Relaxed point defects in BeP2 (C2/c)

Each is one defect in a periodic cell, named by the atoms that it adds and removes. Nearby atoms may have rearranged, and its site needn't be the most stable one. Unless it was free, the lattice is the bulk crystal's, which may come from another functional.

Li in place of one Be atom (Be47LiP96, charge -1), relaxed in r2SCAN:
144
Lattice="2.5057 10.0401 -7.5166 -10.0407 10.0401 -0.0021 12.5553 5.0201 7.5198" pbc="T T T"
P -0.579 13.174 -5.665
P -5.613 18.207 -5.656
P -3.142 15.732 -5.633
P 1.798 10.633 -5.55
P 0.626 6.916 -4.366
P 3.113 9.368 -4.354
P -4.367 11.925 -4.371
P -1.888 14.411 -4.397
P 0.645 16.942 -4.362
Be -1.88 9.429 -4.307
Be 0.585 11.901 -4.306
P 5.688 11.939 -4.313
Be -6.9 14.451 -4.307
Be 3.155 14.473 -4.278
Be -4.424 16.935 -4.332
Be -1.881 19.476 -4.308
Be 1.898 8.139 -3.163
Be 4.375 10.648 -3.211
Be -3.123 13.187 -3.183
P 1.865 13.171 -3.154
Be 6.945 13.189 -3.166
Be -0.64 15.665 -3.213
P -3.159 18.194 -3.157
Be 1.899 18.206 -3.185
P -0.646 10.687 -3.104
P -5.65 15.7 -3.12
P 4.392 15.723 -3.104
P -0.627 20.725 -3.121
P 0.606 4.459 -1.901
P -1.844 6.906 -1.902
P 0.623 9.37 -1.875
P -4.4 9.461 -1.871
P 5.638 9.453 -1.876
P -6.839 11.915 -1.933
P 3.176 11.923 -1.898
P -4.397 14.389 -1.877
P 5.648 14.394 -1.877
P 0.623 14.472 -1.876
P 10.677 14.482 -1.868
P -1.844 16.943 -1.906
P 8.203 16.949 -1.897
P 0.626 19.41 -1.883
P 5.647 19.508 -1.87
P 3.183 21.971 -1.896
P 3.087 6.883 -1.837
P -1.945 11.926 -1.835
P 8.126 11.933 -1.843
P 3.099 16.963 -1.839
P -0.661 3.178 -0.666
P -8.122 10.648 -0.709
P -3.158 5.679 -0.636
P 4.402 8.147 -0.598
P -5.632 8.151 -0.596
Be -0.646 8.167 -0.569
Be 6.914 10.647 -0.554
P 1.872 10.682 -0.632
Be -5.679 13.188 -0.566
P -0.619 13.174 -0.593
Be 4.373 13.189 -0.575
P 9.441 13.175 -0.592
P -3.144 15.704 -0.637
P 6.897 15.707 -0.633
Be -0.649 18.208 -0.577
P 4.411 18.209 -0.587
Be 9.401 18.211 -0.569
P 1.875 20.723 -0.639
Be 4.377 23.243 -0.566
Be 1.891 5.606 -0.534
Be -3.139 10.652 -0.531
Be 1.892 15.671 -0.548
Be 11.956 15.676 -0.544
Be 6.913 20.698 -0.538
Be -1.902 4.42 0.523
Be -6.922 9.439 0.53
Be 3.123 9.427 0.546
Be 8.149 14.452 0.548
Li 0.645 1.878 0.639
Be -4.382 6.897 0.573
P 0.613 6.903 0.605
Be 5.676 6.905 0.572
P -1.882 9.395 0.641
P 8.16 9.398 0.636
P -4.42 11.929 0.613
Be 0.643 11.913 0.576
P 5.634 11.925 0.595
Be 10.677 11.898 0.578
P 3.143 14.419 0.635
Be -1.899 14.455 0.553
P 0.61 16.949 0.6
Be 5.667 16.937 0.578
P 10.664 16.949 0.6
P 8.166 19.439 0.64
Be 3.124 19.481 0.556
P 5.63 21.976 0.612
P 3.159 4.392 0.68
P 13.164 14.403 0.672
P -0.624 5.596 1.875
P 4.424 5.725 1.879
P -3.182 8.153 1.907
P 1.926 8.154 1.859
P 6.853 8.162 1.893
P -5.661 10.629 1.887
P 4.395 10.616 1.868
P -0.631 10.711 1.882
P 9.407 10.71 1.876
P 11.846 13.148 1.896
P -3.097 13.177 1.862
P 1.842 13.175 1.9
P 6.945 13.174 1.853
P -0.629 15.647 1.877
P 9.422 15.645 1.87
P 4.392 15.733 1.88
P 1.925 18.195 1.856
P 6.864 18.197 1.906
P 4.389 20.669 1.885
P 1.92 3.212 2
P 5.65 4.391 3.128
P 8.164 6.915 3.146
P 0.623 9.398 3.124
P 10.661 9.4 3.12
P 3.159 11.919 3.144
P 5.645 14.418 3.12
Be 3.127 6.898 3.192
Be 5.659 9.436 3.213
Be -1.901 11.916 3.19
Be 8.139 11.914 3.188
Be 0.642 14.457 3.211
Be 3.12 16.936 3.194
Be 6.903 5.63 4.312
Be 9.421 8.167 4.313
Be 1.873 10.652 4.307
Be 11.916 10.658 4.293
Be 4.407 13.179 4.314
Be 6.907 15.674 4.289
P 4.378 8.159 4.371
P 6.906 10.689 4.4
P -0.639 13.175 4.363
P 9.392 13.176 4.368
P 1.886 15.704 4.393
P 4.38 18.198 4.364
P 10.606 6.924 5.631
P 8.162 9.374 5.638
P 3.153 14.374 5.611
P 5.603 11.932 5.667

Li in place of one Be atom (Be47LiP96, charge +1), relaxed in r2SCAN:
144
Lattice="2.5057 10.0401 -7.5166 -10.0407 10.0401 -0.0021 12.5553 5.0201 7.5198" pbc="T T T"
P -0.58 13.157 -5.653
P -3.136 15.726 -5.625
P -5.62 18.19 -5.64
P 1.793 10.59 -5.537
P 0.629 6.909 -4.36
P -4.375 11.939 -4.356
P -1.884 14.412 -4.391
P 0.65 16.938 -4.354
Be -1.88 9.427 -4.291
P 3.113 9.354 -4.333
Be 0.592 11.907 -4.298
P 5.707 11.935 -4.293
Be -6.891 14.46 -4.306
Be 3.165 14.473 -4.262
Be -4.415 16.933 -4.317
Be -1.873 19.473 -4.29
Be 4.375 10.647 -3.194
Be -3.115 13.183 -3.172
Be -0.637 15.661 -3.206
Be 1.902 18.199 -3.174
Be 1.894 8.124 -3.136
P -0.631 10.671 -3.097
P 1.871 13.165 -3.142
Be 6.951 13.188 -3.143
P -5.644 15.698 -3.105
P 4.406 15.716 -3.09
P -3.159 18.192 -3.141
P -0.623 20.725 -3.105
P 0.613 4.469 -1.902
P -1.846 6.91 -1.888
P 0.626 9.364 -1.859
P -4.403 9.475 -1.861
P 5.639 9.456 -1.864
P 3.179 11.92 -1.885
P -6.875 11.961 -1.912
P -4.39 14.391 -1.866
P 5.656 14.394 -1.86
P 0.628 14.474 -1.873
P 10.674 14.481 -1.859
P -1.84 16.944 -1.898
P 8.201 16.947 -1.888
P 0.626 19.406 -1.875
P 5.652 19.508 -1.863
P 3.169 21.961 -1.891
P 3.091 6.879 -1.824
P -1.934 11.925 -1.837
P 8.131 11.934 -1.829
P 3.105 16.959 -1.835
P -8.113 10.611 -0.752
P -0.638 3.157 -0.71
P -3.144 5.656 -0.632
P 4.406 8.144 -0.588
P -5.633 8.156 -0.597
Be -0.649 8.16 -0.551
P 1.873 10.677 -0.619
P -0.613 13.169 -0.592
Be 4.374 13.184 -0.563
P 9.441 13.172 -0.575
P -3.14 15.704 -0.629
P 6.901 15.703 -0.617
Be -0.648 18.202 -0.571
P 4.415 18.205 -0.581
Be 9.397 18.202 -0.562
P 1.868 20.713 -0.629
Be 4.359 23.216 -0.562
Be 1.896 5.606 -0.513
Be 6.912 10.65 -0.538
Be -3.13 10.65 -0.524
Be -5.666 13.196 -0.549
Be 1.893 15.668 -0.544
Be 11.945 15.665 -0.537
Be 6.916 20.692 -0.534
Be -1.885 4.402 0.563
Be -4.374 6.899 0.6
P 0.615 6.904 0.619
Be 5.681 6.907 0.583
Be -6.932 9.445 0.588
Be 3.126 9.427 0.558
P 8.162 9.399 0.644
P -4.415 11.931 0.622
Be 0.645 11.912 0.581
P 5.629 11.931 0.619
Be 10.675 11.895 0.59
P 3.144 14.419 0.64
Be -1.896 14.451 0.552
Be 8.149 14.453 0.568
P 0.609 16.946 0.604
Be 5.672 16.941 0.585
P 10.653 16.943 0.617
P 8.171 19.442 0.646
Be 3.125 19.477 0.558
P 5.627 21.973 0.616
Li 0.636 1.89 0.706
P 3.174 4.406 0.697
P -1.877 9.399 0.654
P 13.149 14.39 0.678
P -0.614 5.586 1.892
P 4.436 5.727 1.9
P -3.174 8.149 1.92
P 1.927 8.152 1.872
P 6.86 8.158 1.904
P -5.649 10.623 1.903
P 4.395 10.617 1.888
P -0.628 10.711 1.894
P 9.401 10.708 1.887
P 11.844 13.135 1.911
P -3.093 13.177 1.87
P 1.838 13.172 1.901
P 6.943 13.173 1.874
P -0.631 15.639 1.878
P 9.417 15.638 1.894
P 4.387 15.735 1.88
P 1.918 18.195 1.857
P 6.866 18.201 1.91
P 4.389 20.664 1.889
P 1.954 3.208 2.017
P 5.656 4.387 3.137
P 8.169 6.906 3.149
P 0.621 9.396 3.131
P 10.657 9.401 3.123
P 5.632 14.431 3.131
Be 3.132 6.905 3.203
Be 5.663 9.436 3.223
Be -1.9 11.916 3.197
P 3.142 11.921 3.154
Be 8.136 11.921 3.203
Be 0.631 14.444 3.205
Be 3.113 16.941 3.177
Be 6.9 5.627 4.325
Be 9.416 8.163 4.308
Be 1.869 10.642 4.318
Be 11.906 10.665 4.289
Be 4.416 13.163 4.313
Be 6.906 15.67 4.296
P 4.368 18.205 4.341
P 4.384 8.159 4.383
P 6.914 10.682 4.411
P -0.646 13.172 4.375
P 9.392 13.174 4.383
P 1.877 15.702 4.368
P 10.606 6.906 5.636
P 8.162 9.367 5.649
P 3.104 14.385 5.618
P 5.605 11.935 5.673

Li in place of one Be atom (Be47LiP96, atomic moments summing to 0.6 μB), relaxed in r2SCAN:
144
Lattice="2.5057 10.0401 -7.5166 -10.0407 10.0401 -0.0021 12.5553 5.0201 7.5198" pbc="T T T"
P -0.579 13.161 -5.656
P -3.141 15.726 -5.627
P -5.622 18.201 -5.643
P 1.795 10.612 -5.541
P 0.629 6.915 -4.362
P -4.371 11.934 -4.364
P -1.882 14.413 -4.392
P 0.647 16.94 -4.356
Be -1.879 9.43 -4.298
P 3.114 9.364 -4.338
Be 0.588 11.901 -4.296
P 5.695 11.941 -4.295
Be -6.892 14.461 -4.314
Be 3.16 14.473 -4.267
Be -4.419 16.934 -4.324
Be -1.877 19.474 -4.298
Be 1.897 8.135 -3.15
Be 4.376 10.65 -3.199
Be -3.117 13.188 -3.179
Be 6.95 13.193 -3.152
Be -0.637 15.665 -3.206
Be 1.9 18.205 -3.179
P -0.642 10.682 -3.097
P 1.869 13.167 -3.146
P -5.649 15.703 -3.113
P 4.396 15.722 -3.094
P -3.16 18.196 -3.149
P -0.628 20.727 -3.112
P 0.619 4.459 -1.907
P -1.845 6.908 -1.893
P 0.624 9.368 -1.867
P -4.404 9.465 -1.864
P 5.64 9.455 -1.867
P -6.856 11.949 -1.928
P 3.178 11.922 -1.889
P -4.392 14.393 -1.876
P 5.651 14.393 -1.867
P 0.626 14.472 -1.872
P 10.673 14.478 -1.861
P -1.842 16.945 -1.902
P 8.204 16.947 -1.892
P 0.625 19.408 -1.879
P 5.648 19.509 -1.866
P 3.174 21.964 -1.895
P 3.09 6.884 -1.829
P -1.944 11.926 -1.834
P 8.127 11.933 -1.832
P 3.099 16.961 -1.835
P -8.115 10.629 -0.752
P -0.647 3.164 -0.707
P -3.146 5.666 -0.628
P 4.404 8.15 -0.589
P -5.64 8.162 -0.591
Be -0.646 8.167 -0.561
P 1.873 10.681 -0.626
Be -5.669 13.201 -0.556
P -0.618 13.173 -0.593
Be 4.375 13.187 -0.567
P 9.439 13.173 -0.58
P -3.142 15.707 -0.635
P 6.899 15.707 -0.626
Be -0.65 18.209 -0.572
P 4.412 18.208 -0.584
Be 9.399 18.208 -0.565
P 1.871 20.719 -0.634
Be 4.36 23.228 -0.559
Be 1.898 5.609 -0.524
Be 6.914 10.649 -0.541
Be -3.137 10.652 -0.527
Be 1.892 15.67 -0.545
Be 11.948 15.665 -0.536
Be 6.913 20.696 -0.536
Be -1.886 4.404 0.554
Be -4.379 6.898 0.591
P 0.614 6.903 0.608
Be 5.679 6.906 0.577
Be -6.93 9.448 0.579
P -1.881 9.397 0.645
Be 3.122 9.428 0.554
P 8.161 9.397 0.647
P -4.418 11.931 0.616
Be 0.639 11.91 0.576
P 5.632 11.928 0.612
Be 10.675 11.893 0.585
P 3.141 14.416 0.637
Be -1.901 14.452 0.551
Be 8.149 14.454 0.558
P 0.607 16.947 0.601
Be 5.67 16.939 0.579
P 10.658 16.945 0.607
P 8.167 19.441 0.64
Be 3.125 19.481 0.556
P 5.629 21.976 0.611
Li 0.649 1.877 0.691
P 3.169 4.402 0.689
P 13.154 14.393 0.681
P -0.614 5.595 1.886
P 4.431 5.731 1.89
P -3.177 8.154 1.915
P 1.925 8.152 1.865
P 6.854 8.162 1.901
P -5.654 10.637 1.901
P 4.393 10.618 1.88
P -0.631 10.71 1.887
P 9.403 10.71 1.886
P 11.84 13.141 1.906
P -3.097 13.178 1.865
P 1.836 13.172 1.897
P 6.946 13.176 1.866
P -0.634 15.644 1.874
P 9.42 15.644 1.882
P 4.389 15.734 1.875
P 1.922 18.197 1.852
P 6.866 18.201 1.905
P 4.39 20.671 1.884
P 1.939 3.215 2.012
P 5.653 4.39 3.134
P 8.165 6.908 3.148
P 0.622 9.397 3.128
P 10.662 9.397 3.122
P 3.146 11.922 3.149
P 5.636 14.425 3.125
Be 3.127 6.899 3.198
Be 5.657 9.433 3.22
Be -1.903 11.914 3.192
Be 8.137 11.916 3.199
Be 0.628 14.445 3.2
Be 3.117 16.937 3.175
Be 6.902 5.628 4.319
Be 9.414 8.169 4.309
Be 1.87 10.648 4.312
Be 11.909 10.666 4.289
Be 4.41 13.173 4.313
Be 6.909 15.672 4.291
P 4.374 18.205 4.336
P 4.378 8.157 4.378
P 6.906 10.685 4.405
P -0.645 13.172 4.368
P 9.392 13.177 4.374
P 1.876 15.703 4.363
P 10.606 6.904 5.629
P 8.163 9.373 5.647
P 3.114 14.382 5.611
P 5.604 11.936 5.672

C in place of one P atom (Be48CP95, charge -1), relaxed in r2SCAN:
144
Lattice="2.5057 10.0401 -7.5166 -10.0407 10.0401 -0.0021 12.5553 5.0201 7.5198" pbc="T T T"
P -0.578 13.172 -5.653
P -5.606 18.197 -5.656
P 1.879 10.711 -5.624
P -3.136 15.73 -5.637
P 3.131 9.399 -4.381
P -4.371 11.931 -4.357
P -1.886 14.416 -4.394
P 0.638 16.941 -4.356
P 0.643 6.941 -4.333
Be -1.833 9.44 -4.268
Be 0.606 11.912 -4.3
P 5.631 11.926 -4.333
Be 3.14 14.417 -4.266
Be -6.889 14.456 -4.301
Be -4.41 16.932 -4.326
Be -1.872 19.469 -4.301
Be 4.324 10.659 -3.151
Be -3.107 13.185 -3.176
Be 6.911 13.191 -3.187
Be -0.636 15.658 -3.201
Be 1.903 18.206 -3.191
Be 1.888 8.226 -3.128
P -0.563 10.659 -3.053
P 1.89 13.11 -3.09
P -5.644 15.706 -3.111
P 4.395 15.714 -3.131
P -3.154 18.193 -3.147
P -0.608 20.724 -3.133
P 0.627 4.438 -1.876
P -1.812 6.935 -1.899
P 3.093 6.921 -1.851
P -4.388 9.461 -1.877
P 5.633 9.456 -1.875
P -6.859 11.926 -1.898
P -1.908 11.925 -1.85
P 8.12 11.926 -1.866
P -4.387 14.391 -1.876
P 5.619 14.375 -1.884
P 0.627 14.458 -1.877
P 10.672 14.479 -1.88
P -1.841 16.939 -1.899
P 3.091 16.947 -1.853
P 8.192 16.939 -1.898
P 0.631 19.408 -1.88
P 5.647 19.5 -1.88
P 3.186 21.965 -1.904
P 0.807 9.532 -1.71
P 3.017 11.744 -1.729
C 1.872 10.688 -0.72
P -0.613 3.13 -0.606
P -3.127 5.68 -0.64
P -5.629 8.156 -0.604
Be -0.574 8.224 -0.576
P 4.352 8.212 -0.583
P -8.163 10.685 -0.634
Be 6.91 10.651 -0.554
P -0.561 13.124 -0.582
Be 4.316 13.123 -0.585
Be -5.661 13.188 -0.568
P 9.432 13.174 -0.607
P -3.141 15.703 -0.625
Be 1.896 15.654 -0.551
P 6.886 15.688 -0.636
Be -0.644 18.205 -0.574
P 4.411 18.197 -0.601
Be 9.4 18.206 -0.569
P 1.881 20.725 -0.638
Be 4.378 23.227 -0.569
Be 1.893 5.637 -0.544
Be -3.116 10.649 -0.542
Be 11.94 15.667 -0.545
Be 6.915 20.688 -0.545
Be 2.91 9.641 0.361
Be 0.848 11.707 0.374
Be -1.87 14.425 0.546
Be 0.642 1.872 0.581
Be -1.894 4.412 0.551
P 3.142 4.377 0.639
Be -4.369 6.897 0.574
P 0.609 6.904 0.617
Be 5.639 6.918 0.565
Be -6.913 9.431 0.553
P -1.86 9.395 0.637
P 8.162 9.398 0.633
P -4.413 11.919 0.613
P 5.629 11.932 0.601
Be 10.689 11.915 0.575
P 3.145 14.4 0.634
P 13.19 14.419 0.645
Be 8.154 14.453 0.556
P 0.617 16.942 0.6
Be 5.665 16.929 0.574
P 10.661 16.948 0.612
P 8.167 19.437 0.64
Be 3.13 19.48 0.559
P 5.636 21.968 0.612
P 1.931 8.2 1.812
P 4.349 10.621 1.829
P -0.577 10.717 1.833
P 1.839 3.138 1.91
P -0.622 5.587 1.896
P 4.39 5.696 1.877
P -3.171 8.157 1.901
P 6.857 8.159 1.898
P -5.66 10.624 1.899
P 9.413 10.711 1.878
P 1.835 13.126 1.854
P -3.094 13.17 1.858
P 6.95 13.172 1.857
P 11.882 13.179 1.91
P -0.623 15.641 1.877
P 9.435 15.641 1.898
P 4.391 15.724 1.874
P 1.928 18.193 1.857
P 6.865 18.193 1.904
P 4.392 20.682 1.902
P 5.641 4.378 3.12
P 0.623 9.395 3.113
P 10.669 9.403 3.124
P 3.161 11.932 3.143
P 5.65 14.42 3.122
Be 3.113 6.918 3.161
P 8.174 6.91 3.152
Be 5.636 9.438 3.186
Be -1.869 11.906 3.159
Be 8.144 11.915 3.19
Be 0.649 14.425 3.183
Be 3.125 16.929 3.185
Be 6.892 5.628 4.304
Be 9.435 8.169 4.328
Be 1.878 10.648 4.293
Be 11.919 10.658 4.311
Be 4.415 13.188 4.325
Be 6.899 15.67 4.308
P 4.378 8.152 4.359
P 6.9 10.684 4.386
P -0.636 13.17 4.357
P 9.409 13.175 4.365
P 1.894 15.689 4.383
P 4.382 18.191 4.364
P 8.168 9.381 5.635
P 3.146 14.389 5.639
P 10.631 6.9 5.654
P 5.606 11.93 5.661

C in place of one P atom (Be48CP95, charge +1), loosely relaxed in r2SCAN:
144
Lattice="2.5057 10.0401 -7.5166 -10.0407 10.0401 -0.0021 12.5553 5.0201 7.5198" pbc="T T T"
P -0.589 13.169 -5.651
P 1.87 10.713 -5.629
P -3.138 15.729 -5.635
P -5.622 18.195 -5.635
P 3.111 9.421 -4.37
P -4.367 11.93 -4.357
P -1.89 14.423 -4.392
P 0.644 16.944 -4.355
P 0.639 6.935 -4.335
Be -1.833 9.435 -4.273
Be 0.602 11.924 -4.316
P 5.635 11.934 -4.333
Be 3.144 14.422 -4.271
Be -6.887 14.456 -4.294
Be -4.413 16.944 -4.321
Be -1.869 19.475 -4.298
Be 4.335 10.66 -3.156
Be -3.109 13.179 -3.175
Be 6.918 13.184 -3.183
Be -0.639 15.662 -3.202
Be 1.906 18.2 -3.18
Be 1.89 8.194 -3.131
P -0.562 10.656 -3.061
P 1.879 13.112 -3.099
P -5.636 15.698 -3.108
P 4.4 15.705 -3.127
P -3.153 18.192 -3.145
P -0.601 20.719 -3.132
P 0.629 4.445 -1.875
P -1.823 6.935 -1.892
P 3.097 6.924 -1.851
P -4.387 9.467 -1.87
P 5.634 9.472 -1.873
P -6.862 11.926 -1.893
P -1.899 11.934 -1.85
P 8.129 11.93 -1.865
P -4.386 14.391 -1.868
P 5.625 14.379 -1.877
P 0.63 14.471 -1.875
P 10.672 14.48 -1.883
P -1.843 16.947 -1.891
P 8.186 16.942 -1.897
P 3.101 16.951 -1.854
P 0.636 19.413 -1.876
P 5.647 19.504 -1.874
P 3.182 21.965 -1.898
P 0.787 9.547 -1.704
P 2.997 11.781 -1.717
C 1.889 10.66 -0.751
P -0.613 3.126 -0.609
P -3.134 5.668 -0.64
P -5.63 8.155 -0.596
Be -0.58 8.199 -0.578
P 4.36 8.206 -0.59
P -8.168 10.678 -0.63
Be 6.916 10.653 -0.553
P -0.544 13.117 -0.59
Be 4.326 13.124 -0.581
Be -5.665 13.179 -0.565
P 9.437 13.172 -0.603
P -3.142 15.699 -0.62
Be 1.9 15.66 -0.55
P 6.889 15.684 -0.631
Be -0.642 18.203 -0.571
P 4.414 18.195 -0.595
Be 9.396 18.199 -0.571
P 1.881 20.72 -0.628
Be 4.375 23.221 -0.567
Be 1.895 5.631 -0.542
Be -3.113 10.649 -0.544
Be 11.937 15.666 -0.548
Be 6.915 20.69 -0.539
Be 2.921 9.636 0.384
Be 0.859 11.719 0.4
Be -1.894 4.41 0.55
Be 0.644 1.88 0.579
P 3.145 4.382 0.645
Be -4.367 6.905 0.576
P 0.608 6.905 0.623
Be 5.641 6.927 0.576
Be -6.92 9.435 0.565
P -1.853 9.407 0.639
P 8.167 9.405 0.637
P -4.413 11.923 0.622
P 5.627 11.932 0.606
Be 10.693 11.919 0.581
Be -1.866 14.428 0.551
P 3.149 14.413 0.636
P 13.188 14.422 0.642
Be 8.156 14.45 0.56
P 0.617 16.947 0.607
Be 5.67 16.936 0.581
P 10.655 16.949 0.612
P 8.168 19.442 0.643
Be 3.132 19.479 0.565
P 5.629 21.973 0.624
P 1.932 8.195 1.817
P 4.35 10.613 1.836
P -0.562 10.712 1.834
P 1.84 3.132 1.909
P -0.625 5.581 1.897
P 4.394 5.693 1.881
P -3.158 8.151 1.897
P 6.864 8.157 1.9
P -5.657 10.616 1.903
P 9.414 10.712 1.884
P 1.853 13.116 1.853
P -3.088 13.166 1.86
P 6.944 13.167 1.863
P 11.887 13.176 1.912
P -0.618 15.632 1.88
P 9.435 15.635 1.901
P 4.396 15.72 1.88
P 1.928 18.19 1.865
P 6.871 18.189 1.909
P 4.395 20.671 1.909
P 5.641 4.38 3.121
P 0.625 9.395 3.12
P 10.664 9.405 3.126
P 5.65 14.422 3.127
Be 3.115 6.923 3.165
P 8.176 6.909 3.15
Be 5.64 9.44 3.189
Be -1.867 11.913 3.162
P 3.168 11.929 3.152
Be 8.146 11.922 3.191
Be 0.656 14.425 3.184
Be 3.126 16.936 3.189
Be 6.894 5.626 4.305
Be 9.434 8.162 4.33
Be 1.877 10.646 4.305
Be 11.913 10.651 4.315
Be 4.418 13.182 4.337
Be 6.898 15.667 4.316
P 4.376 8.155 4.365
P 6.905 10.685 4.394
P -0.63 13.168 4.36
P 9.406 13.175 4.374
P 1.898 15.686 4.388
P 4.381 18.189 4.373
P 8.164 9.38 5.638
P 3.146 14.388 5.641
P 10.632 6.903 5.651
P 5.612 11.934 5.667

C in place of one P atom (Be48CP95, atomic moments summing to 0.6 μB), loosely relaxed in r2SCAN:
144
Lattice="2.5057 10.0401 -7.5166 -10.0407 10.0401 -0.0021 12.5553 5.0201 7.5198" pbc="T T T"
P -0.585 13.172 -5.653
P 1.872 10.713 -5.628
P -3.138 15.729 -5.635
P -5.614 18.196 -5.642
P 3.118 9.413 -4.374
P -4.37 11.929 -4.357
P -1.887 14.42 -4.393
P 0.643 16.944 -4.357
P 0.636 6.94 -4.336
Be -1.837 9.436 -4.273
Be 0.601 11.916 -4.312
P 5.629 11.935 -4.332
Be 3.143 14.419 -4.269
Be -6.891 14.454 -4.301
Be -4.413 16.935 -4.322
Be -1.871 19.473 -4.3
Be 4.331 10.661 -3.154
Be -3.11 13.184 -3.177
Be 6.915 13.189 -3.186
Be -0.638 15.664 -3.203
Be 1.905 18.205 -3.185
Be 1.888 8.208 -3.132
P -0.567 10.658 -3.061
P 1.878 13.114 -3.1
P -5.643 15.699 -3.111
P 4.396 15.712 -3.129
P -3.153 18.192 -3.148
P -0.603 20.721 -3.132
P 0.626 4.438 -1.877
P -1.819 6.936 -1.899
P 3.094 6.923 -1.85
P -4.391 9.463 -1.874
P 5.633 9.464 -1.872
P -6.861 11.926 -1.896
P 8.122 11.927 -1.867
P -4.387 14.392 -1.872
P 5.619 14.375 -1.883
P 0.626 14.465 -1.875
P 10.673 14.481 -1.882
P -1.843 16.944 -1.894
P 3.093 16.948 -1.853
P 8.191 16.942 -1.897
P 0.633 19.408 -1.878
P 5.646 19.504 -1.875
P 3.187 21.965 -1.901
P -1.904 11.93 -1.85
P 0.789 9.544 -1.709
P 3.003 11.773 -1.725
C 1.884 10.673 -0.746
P -0.615 3.128 -0.607
P -3.13 5.676 -0.639
P -5.633 8.155 -0.598
Be -0.58 8.21 -0.578
P 4.357 8.207 -0.586
P -8.166 10.681 -0.632
Be 6.913 10.653 -0.552
P -0.55 13.119 -0.587
Be 4.323 13.127 -0.58
Be -5.663 13.184 -0.568
P 9.434 13.173 -0.611
P -3.138 15.699 -0.624
P 6.885 15.687 -0.637
Be -0.645 18.206 -0.571
P 4.41 18.197 -0.599
Be 9.399 18.206 -0.569
P 1.881 20.724 -0.636
Be 4.377 23.225 -0.567
Be 1.892 5.632 -0.546
Be -3.117 10.648 -0.545
Be 1.897 15.657 -0.548
Be 11.939 15.668 -0.546
Be 6.913 20.692 -0.54
Be 2.914 9.638 0.378
Be 0.857 11.707 0.395
Be -1.894 4.412 0.55
Be 0.642 1.875 0.579
P 3.143 4.38 0.638
Be -4.37 6.899 0.575
P 0.609 6.904 0.618
Be 5.642 6.918 0.571
Be -6.918 9.434 0.561
P -1.858 9.402 0.637
P 8.162 9.4 0.637
P -4.414 11.921 0.616
P 5.628 11.931 0.605
Be 10.688 11.915 0.573
Be -1.869 14.425 0.552
P 3.145 14.406 0.638
P 13.187 14.419 0.643
Be 8.154 14.451 0.554
P 0.615 16.944 0.603
Be 5.665 16.931 0.575
P 10.659 16.948 0.611
P 8.165 19.44 0.643
Be 3.128 19.479 0.561
P 5.631 21.971 0.621
P 1.93 8.197 1.815
P 4.348 10.616 1.833
P -0.566 10.711 1.834
P 1.839 3.138 1.906
P -0.622 5.584 1.896
P 4.392 5.692 1.877
P -3.166 8.155 1.899
P 6.859 8.156 1.9
P -5.66 10.622 1.902
P 9.413 10.711 1.879
P 1.844 13.117 1.856
P -3.093 13.166 1.859
P 6.949 13.17 1.858
P 11.879 13.176 1.907
P -0.623 15.638 1.879
P 9.433 15.637 1.896
P 4.392 15.723 1.877
P 1.925 18.191 1.86
P 6.867 18.189 1.905
P 4.39 20.677 1.904
P 5.642 4.38 3.121
P 0.626 9.394 3.118
P 10.666 9.404 3.124
P 3.167 11.931 3.148
P 5.649 14.419 3.122
Be 3.115 6.917 3.162
P 8.174 6.91 3.154
Be 5.637 9.435 3.189
Be -1.868 11.908 3.16
Be 8.143 11.915 3.19
Be 0.65 14.424 3.182
Be 3.123 16.931 3.186
Be 6.892 5.628 4.306
Be 9.435 8.167 4.329
Be 1.879 10.649 4.299
Be 11.915 10.655 4.313
Be 4.415 13.188 4.33
Be 6.896 15.669 4.311
P 4.374 8.152 4.365
P 6.899 10.684 4.389
P -0.633 13.168 4.359
P 9.403 13.175 4.368
P 1.895 15.686 4.384
P 4.381 18.188 4.367
P 8.166 9.382 5.635
P 3.146 14.388 5.64
P 10.631 6.9 5.652
P 5.607 11.932 5.664
